Relaxed crystal structures

Bi2O3 (I213), relaxed in r2SCAN:
{"group": "I2_13", "cell": {"a": 7.741}, "sites": [["Bi", "8a", 0.2585, 0.2585, 0.2585], ["O", "12b", 0.3213, 0, 0.25]]}

Bi2O3 (I213), relaxed in r2SCANh:
{"group": "I2_13", "cell": {"a": 7.785}, "sites": [["Bi", "8a", 0.2564, 0.2564, 0.2564], ["O", "12b", 0.3145, 0, 0.25]]}

Bi2O3 (R3), relaxed in r2SCAN:
{"group": "R3", "cell": {"a": 12.836, "c": 3.995}, "sites": [["Bi", "3a", 0, 0, 0], ["Bi", "9b", 0.0455, 0.5134, 0.2864], ["O", "9b", 0.054, 0.8846, 0.2169], ["O", "9b", 0.1394, 0.4215, 0.3064]]}

Bi2O3 (R-3), relaxed in r2SCAN:
{"group": "R-3", "cell": {"a": 20.508, "c": 3.935}, "sites": [["Bi", "18f", 0.4432, 0.037, 0.3242], ["O", "18f", 0.401, 0.079, -0.0515], ["O", "9e", 0.5, 0, 0]]}

Bi2O3 (R3), relaxed in r2SCAN:
{"group": "R3", "cell": {"a": 20.469, "c": 3.937}, "sites": [["Bi", "9b", 0.4446, 0.0431, 0.31], ["Bi", "9b", 0.5582, 0.9688, 0.6625], ["O", "9b", 0.398, 0.0811, 0.9365], ["O", "9b", 0.5961, 0.9231, 0.0403], ["O", "9b", 0.5047, 0.0107, -0.0186]]}

Bi2O3 (Fdd2), relaxed in r2SCAN:
{"group": "Fdd2", "cell": {"a": 21.676, "b": 3.922, "c": 11.486}, "sites": [["Bi", "16b", 0.0771, 0.7027, 0], ["O", "8a", 0, 0, 0.9559], ["O", "16b", 0.1216, 0.0794, 0.1015]]}
